Relaxed structures: amorphous Hf38Ba37Zr25 oxide

A learned potential made each cell by melting and quenching, and DFT then relaxed it at 0 K.

A cell of the glass, with its volume free (Ba14Hf14O62Zr10), relaxed in r2SCAN+rVV10:
100
Lattice="11.6059 0 0 0 11.6059 0 0 0 11.6059" pbc="T T T"
Ba 2.083 11.276 0.213
O 8.768 2.222 0.544
Ba 4.48 6.631 0.603
Hf 4.494 2.368 0.696
Hf 8.046 6.917 0.822
O 5.102 0.48 0.988
O 1.223 2.863 1.01
Zr 7.395 3.749 1.115
Hf 9.245 0.216 1.212
O 10.362 10.149 1.239
Hf 10.561 3.169 1.29
O 3.816 4.194 1.422
Hf 1.736 4.909 1.44
O 11.05 1.17 1.593
O 11.316 5.148 1.573
O 7.486 10.859 1.668
O 6.645 5.546 1.846
O 2.157 6.814 1.821
Ba 11.381 7.852 2.065
O 5.871 2.703 2.424
O 9.004 4.092 2.384
Ba 3.824 9.516 2.485
O 3.256 1.808 2.642
O 8.327 7.396 2.745
O 1.441 11.135 2.681
Zr 6.395 0.593 2.754
Zr 1.128 1.595 2.86
O 8.517 1.165 2.998
O 4.986 7.377 3.176
O 11.277 3.064 3.344
Hf 4.013 3.58 3.421
O 2.191 4.393 3.373
O 5.367 10.888 3.674
Zr 6.612 6.413 3.779
Zr 10.137 4.827 3.959
Ba 8.387 9.653 4.025
O 11.061 9.138 4.197
Ba 2.689 6.692 4.412
O 5.173 4.943 4.514
O 11.526 6.059 4.538
Zr 0.806 10.464 4.588
O 1.134 1.007 4.788
O 2.456 9.367 4.815
Hf 8.835 1.65 4.924
O 8.323 5.509 4.916
O 6.932 0.929 4.992
O 9.784 0.011 5.31
O 3.496 3.093 5.313
O 6.76 7.847 5.286
Ba 3.769 0.462 5.361
O 9.876 3.458 5.49
Ba 0.859 3.081 6.213
Zr 4.703 4.257 6.511
Ba 11.572 7.682 6.582
O 9.257 8.964 6.574
O 0.448 10.373 6.639
O 8.055 2.309 6.776
Hf 8.431 4.326 6.824
Hf 8.017 7.426 6.778
O 3.177 5.642 6.878
O 5.407 10.841 6.857
O 5.227 2.29 7.023
O 6.548 5.102 6.968
Ba 4.678 8.558 7.114
Hf 6.629 0.712 7.166
Hf 9.969 10.816 7.205
O 9.505 6.142 7.275
O 11.039 0.969 7.665
O 2.651 1.133 7.862
O 8.233 11.396 7.934
O 6.875 7.8 8.261
Zr 1.057 11.518 8.333
O 1.228 3.859 8.69
O 4.218 4.052 8.677
Zr 4.228 1.986 8.827
O 8.602 4.182 8.76
O 2.369 9.926 8.829
Hf 2.566 5.452 8.897
O 1.181 6.942 8.905
O 10.867 10.135 8.965
O 5.842 0.911 9.153
Ba 9.205 1.824 9.479
Ba 6.426 5.499 9.544
O 3.753 6.962 9.588
Ba 10.445 5.669 9.828
Hf 2.273 8.418 10.045
O 0.781 0.943 10.098
Hf 1.221 2.908 10.48
O 3.247 2.053 10.712
Ba 6.337 10.349 10.815
O 10.933 3.375 10.875
O 2.078 4.877 10.942
Zr 10.336 9.589 10.877
O 8.98 11.17 10.905
O 0.689 9.003 11.174
O 5.958 3.269 11.314
O 9.577 7.777 11.332
O 3.542 9.147 11.416
O 8.274 5.148 11.47
O 6.624 7.823 11.554

A cell of the glass, with its volume free (Ba14Hf15O62Zr9), relaxed in r2SCAN+rVV10:
100
Lattice="11.7285 0 0 0 11.7285 0 0 0 11.7285" pbc="T T T"
O 2.862 8.187 0.012
O 2.702 11.034 0.147
Ba 5.885 1.821 0.249
O 5.843 8.294 0.241
Hf 4.368 9.652 0.346
Hf 0.089 5.568 0.436
Ba 10.905 1.863 0.52
O 3.567 2.921 0.643
O 10.102 4.771 0.608
O 0.599 7.525 0.911
O 5.735 11.037 0.914
O 9.274 8.356 1.259
O 3.335 5.863 1.541
Zr 11.028 9.173 1.536
O 8.33 11.593 1.772
Hf 2.447 4.042 1.93
O 11.18 11.215 1.862
Zr 2.416 7.649 2.052
O 3.67 9.213 2.275
O 0.82 5.38 2.38
Ba 2.375 0.08 2.517
O 1.09 2.454 2.488
Ba 7.104 7.462 2.546
Zr 6.595 11.227 2.797
O 10.117 1.983 3.045
Ba 9.305 4.474 3.012
O 0.871 8.845 3.031
Hf 9.742 11.686 3.23
O 5.161 0.727 3.374
O 6.384 9.523 3.685
O 9.921 9.598 3.659
O 2.791 4.168 3.915
O 6.784 5.26 4.053
O 2.533 7.127 4.095
Hf 0.056 2.283 4.213
O 8.016 0.088 4.439
Zr 1.251 5.453 4.525
O 9.068 6.765 4.589
O 11.407 4.163 4.672
O 2.06 10.554 4.849
O 11.009 0.381 4.852
Ba 6.024 2.588 4.99
Hf 1.43 8.63 5.024
O 1.686 1.432 5.11
Zr 9.993 8.425 5.203
O 0.019 7.138 5.307
Ba 4.527 10.306 5.271
O 8.39 3.488 5.377
Ba 4.452 6.47 5.738
Hf 7.796 5.586 5.753
Zr 0.799 11.573 6.028
O 6.953 7.343 6.247
O 11.648 9.604 6.167
O 6.053 0.312 6.344
O 2.123 5.3 6.3
Hf 7.914 11.347 6.4
O 2.901 8.506 6.476
O 8.787 9.439 6.561
O 11.313 2.418 6.813
Ba 2.806 2.947 6.797
O 6.062 4.812 6.835
Hf 9.405 3.158 7.045
O 9.317 5.193 7.202
O 8.93 0.962 7.365
O 5.113 2.188 7.673
O 3.616 10.987 7.777
Hf 7.095 8.444 7.88
O 0.899 0.229 8.019
Ba 0.331 5.633 7.986
O 6.796 10.406 7.992
O 7.736 3.092 8.35
O 5.174 7.944 8.317
Zr 5.303 0.289 8.377
Hf 3.379 8.872 8.417
Hf 5.861 3.875 8.548
Hf 11.715 1.878 8.817
Ba 10.622 10.028 8.771
O 1.368 3.348 8.876
O 10.17 3.158 9.108
O 2.395 7.284 9.209
O 8.383 8.064 9.27
O 1.567 9.679 9.314
O 3.956 4.035 9.399
Zr 8.536 1.679 9.654
O 10.281 0.611 9.837
O 6.764 0.663 9.815
O 3.849 1.258 9.85
Ba 8.863 5.434 10.04
O 4.246 10.069 10.01
Zr 2.467 11.447 9.973
O 6.472 4.857 10.144
O 11.655 6.527 10.359
O 1.239 1.366 10.503
Hf 2.675 2.93 10.472
Hf 1.152 8.157 10.67
Ba 4.491 6.287 10.816
O 11.363 9.454 11.224
Ba 7.841 9.808 11.317
O 8.371 2.408 11.412
O 1.372 4.123 11.69

A cell of the glass, with its volume free (Ba14Hf14O62Zr10), relaxed in r2SCAN+rVV10:
100
Lattice="11.82 0 0 0 11.82 0 0 0 11.82" pbc="T T T"
O 0.702 2.152 0.197
Hf 3.678 9.126 0.173
O 10.351 3.786 0.338
Ba 10.669 7.844 0.314
O 9.555 0.917 0.479
Ba 6.905 1.033 0.705
O 4.519 2.472 0.715
O 1.714 8.634 0.685
O 10.422 10.345 0.685
Ba 1.092 11.299 0.765
Hf 0.508 3.941 1.122
O 0.709 6.052 1.214
O 8.747 6.169 1.223
O 3.407 6.823 1.326
O 5.516 4.998 1.563
Ba 6.544 7.566 1.646
O 4.582 9.641 1.819
O 2.333 3.751 2.168
Zr 9.933 11.658 2.202
Hf 1.586 7.558 2.433
Zr 3.724 2.146 2.506
O 11.26 1.373 2.675
Hf 3.985 5.389 2.776
O 2.439 0.62 2.874
O 11.531 8.087 2.897
O 8.619 1.581 3.122
O 11.616 3.954 3.115
O 8.227 10.881 3.092
O 11.618 10.816 3.157
O 5.432 1.148 3.285
O 2.173 6.012 3.637
O 8.024 7.708 3.722
Hf 10.136 2.69 3.922
O 4.088 3.6 3.894
Ba 10.119 6.181 3.889
O 2.03 8.827 3.891
Ba 3.947 10.341 4.077
Zr 0.699 0.6 4.199
Hf 7.129 0.622 4.172
O 4.899 6.246 4.283
Zr 1.665 4.139 4.377
O 8.981 4.067 4.638
Zr 0.128 9.262 4.627
Zr 8.176 9.36 4.648
O 1.788 2.215 4.987
Ba 6.529 4.194 5.076
O 6.526 10.719 5.09
O 10.014 9.879 5.179
O 10.876 1.474 5.324
O 0.17 4.628 5.604
O 1.05 10.966 5.551
O 11.623 7.59 5.726
O 7.183 1.574 5.838
O 4.851 8.544 5.868
O 2.725 5.066 6.051
Hf 3.975 6.797 6.124
Ba 4.067 1.507 6.182
O 7.786 8.93 6.57
Hf 0.892 6.156 6.746
O 2.331 7.624 6.867
Hf 5.924 9.851 6.968
O 5.12 3.585 7.116
Ba 9.428 11.44 7.225
Ba 0.353 2.615 7.345
O 4.294 11.002 7.258
O 11.063 5.973 7.879
O 4.685 6.212 7.928
O 2.741 2.471 8.126
Ba 9.219 7.623 8.224
O 7.044 11.063 8.3
Hf 3.702 4.224 8.356
O 1.597 5.048 8.428
Ba 2.377 9.675 8.409
Ba 6.856 1.954 8.714
O 5.727 8.723 8.678
O 9.991 9.784 9.223
O 11.002 3.308 9.466
Hf 11.667 5.234 9.629
O 9.239 0.992 9.672
O 4.82 3.226 9.775
Hf 5.102 7.104 9.801
Zr 6.264 10.387 10.061
O 9.756 5.925 10.285
O 0.549 7.044 10.331
O 3.264 7.879 10.267
O 11.625 0.195 10.441
O 5.595 0.345 10.455
Ba 3.112 1.427 10.474
O 3.907 5.452 10.51
O 6.55 5.938 10.739
Hf 9.727 11.079 10.672
Hf 10.76 1.983 10.948
O 3.144 10.671 10.949
O 1.286 4.566 11.084
O 5.55 8.636 11.209
O 7.821 10.522 11.241
O 7.278 3.387 11.361
Zr 2.136 6.411 11.352
Zr 5.416 4.237 11.455
Zr 8.687 4.923 11.608

A cell of the glass, with its volume free (Ba14Hf15O62Zr9), relaxed in r2SCAN+rVV10:
100
Lattice="11.7064 0 0 0 11.7064 0 0 0 11.7064" pbc="T T T"
O 10.981 5.517 0.031
O 1.1 1.321 0.194
O 10.287 8.299 0.373
Hf 8.761 9.629 0.429
Hf 2.848 2.15 0.643
O 2.163 4.032 0.556
O 1.886 6.661 0.74
Ba 6.307 4.272 0.96
Hf 9.277 6.501 0.969
O 7.822 7.934 1.03
O 3.979 0.466 1.14
O 7.085 1.824 1.164
Hf 3.398 10.2 1.215
O 10.259 1.985 1.288
O 1.509 10.258 1.334
O 7.328 10.797 1.324
O 4.111 8.208 1.458
Hf 8.647 0.776 1.557
Ba 11.671 4.06 2.198
O 8.276 5.275 2.263
O 9.799 10.551 2.325
Hf 3.029 6.626 2.374
Ba 0.123 8.502 2.511
O 2.595 2.305 2.676
O 10.454 6.387 2.697
Ba 0.639 0.423 2.893
O 4.525 5.347 2.99
Ba 6.166 8.554 2.964
Ba 5.524 0.785 3.184
O 1.888 5.222 3.273
O 3.966 10.407 3.268
O 8.387 0.836 3.627
O 2.417 7.918 3.696
Zr 3.246 3.807 3.815
Hf 9.155 5.653 4.045
Zr 9.213 10.658 4.234
O 11.055 2.402 4.28
O 7.823 7.122 4.309
O 4.921 2.909 4.533
O 8.348 3.862 4.528
O 0.976 10.177 4.631
O 10.154 8.869 4.789
Zr 2.994 9.484 4.859
O 7.566 9.849 4.995
Hf 9.082 2.142 5.096
O 10.817 4.954 5.278
Ba 6.104 5.026 5.398
O 4.744 8.312 5.355
O 2.22 3.734 5.534
O 10.205 0.06 5.558
Hf 0.294 3.311 5.801
Hf 8.514 8.207 5.935
Hf 0.065 9.209 6.219
O 3.973 10.792 6.309
O 7.547 1.919 6.419
O 8.699 6.255 6.454
O 1.966 8.723 6.549
Ba 4.938 1.546 6.808
O 10.122 2.445 6.858
O 11.425 7.308 6.924
O 0.928 1.719 6.957
Zr 5.295 9.353 6.992
Hf 10.445 5.632 7.25
Ba 2.5 6.321 7.325
O 9.612 9.39 7.3
Zr 10.975 0.55 7.466
O 7.182 8.504 7.455
O 0.342 4.308 7.646
O 4.954 4.61 7.655
O 0.246 10.505 7.74
O 6.279 10.968 8.101
Zr 8.213 2.348 8.321
O 8.826 4.287 8.343
O 4.295 8.427 8.317
O 9.094 0.347 8.405
Hf 8.115 10.249 8.383
Ba 2.637 10.845 8.719
O 3.16 1.911 8.803
Hf 1.338 2.774 8.781
O 6.349 2.461 9.037
Ba 7.138 6.294 8.988
O 10.204 6.226 9.169
O 0.167 1.086 9.294
Zr 4.53 3.756 9.455
O 2.507 4.375 9.489
O 1.546 6.884 9.73
Ba 11.271 8.425 9.677
O 9.322 2.481 10.199
Zr 9.875 4.488 10.22
O 8.258 9.497 10.172
O 0.097 3.533 10.342
O 5.292 5.291 10.45
Ba 3.93 7.577 10.677
Ba 5.8 0.41 10.905
Hf 1.27 5.343 11
O 3.841 10.163 10.954
Zr 10.899 1.415 11.114
O 8.359 5.351 11.21
O 4.469 2.663 11.282
O 9.623 11.571 11.551

A cell of the glass, with its volume free (Ba14Hf14O62Zr10), relaxed in r2SCAN+rVV10:
100
Lattice="11.6862 0 0 0 11.6862 0 0 0 11.6862" pbc="T T T"
O 3.667 6.048 0.048
O 6.404 0.846 0.155
O 11.205 3.935 0.235
O 6.045 6.849 0.343
Ba 10.779 9.858 0.37
O 8.934 5.733 0.519
Hf 0.023 1.745 0.555
O 5.078 3.542 0.622
Hf 8.539 1.147 0.681
Hf 10.944 5.916 0.848
Hf 4.421 8.178 0.767
O 2.386 8.428 1.074
O 5.435 9.81 1.137
O 0.745 11.658 1.162
O 8.349 10.965 1.482
Zr 5.077 5.246 1.667
Ba 7.771 8.359 1.718
O 1.48 2.599 1.794
O 1.006 5.642 1.981
O 10.243 7.522 2.029
Hf 6.146 11.537 2.042
O 9.982 1.55 2.129
O 4.261 7.12 2.482
O 7.387 1.487 2.619
O 4.422 0.438 2.731
Ba 8.813 4.003 2.756
O 3.685 4.465 2.896
Zr 2.111 7.292 2.885
O 6.478 4.966 3.007
Zr 1.782 3.951 3.172
Ba 1.371 0.205 3.536
O 0.559 8.346 3.647
Zr 8.938 0.358 3.701
O 6.853 10.733 3.757
O 9.576 9.99 3.935
Hf 10.214 7.99 3.975
Ba 5.36 2.763 4.112
O 8.101 7.801 4.347
O 2.933 8.63 4.276
O 1.811 5.898 4.447
O 2.69 2.435 4.481
O 0.158 3.49 4.499
O 10.329 6.037 4.542
O 10.821 0.527 4.835
O 8.777 2.173 4.892
Ba 4.935 6.982 5.05
Hf 7.629 9.536 5.301
Ba 4.251 10.781 5.29
Hf 0.127 5.252 5.628
Hf 1.377 8.493 5.652
O 10.941 8.572 5.835
O 8.455 11.475 5.755
Hf 10.642 2.336 5.925
O 1.126 10.389 5.999
O 5.902 9.115 6.081
Zr 10.435 10.525 6.217
Zr 2.409 2.536 6.416
O 7.017 3.445 6.369
Ba 8.435 6.023 6.516
Hf 7.703 1.607 6.732
O 10.493 4.231 6.733
O 6.026 0.44 6.803
O 1.805 4.449 6.841
O 0.609 1.833 6.94
O 5.987 5.801 6.935
O 0.594 6.808 6.856
O 2.981 7.826 6.851
O 8.682 9.142 6.939
O 4.325 3.031 7.028
O 3.151 0.754 7.12
O 9.504 1.737 7.518
Hf 2.383 6.163 7.714
Zr 5.75 4.156 7.877
O 10.724 10.616 8.082
Hf 4.773 1.114 8.283
O 6.689 2.205 8.705
O 3.969 5.306 8.713
Ba 10.67 8.07 8.701
Ba 1.209 11.598 8.67
Ba 6.669 9.717 8.781
O 9.157 5.867 9.078
O 6.478 7.357 9.388
O 4.563 11.228 9.373
Ba 9.916 3.349 9.544
O 1.582 6.38 9.464
O 4.301 2.295 9.925
O 6.289 4.725 9.947
Hf 4.952 6.361 10.107
O 1.045 9.459 10.137
O 3.954 8.226 10.448
Zr 8.039 6.534 10.526
O 1.197 1.735 10.656
O 8.757 8.345 10.737
Zr 1.85 7.874 10.792
Zr 6.158 2.715 10.86
Ba 2.378 3.963 10.91
O 10.112 0.891 11.188
O 11.644 7.216 11.315
O 8.083 2.926 11.505
Ba 3.368 0.257 11.631
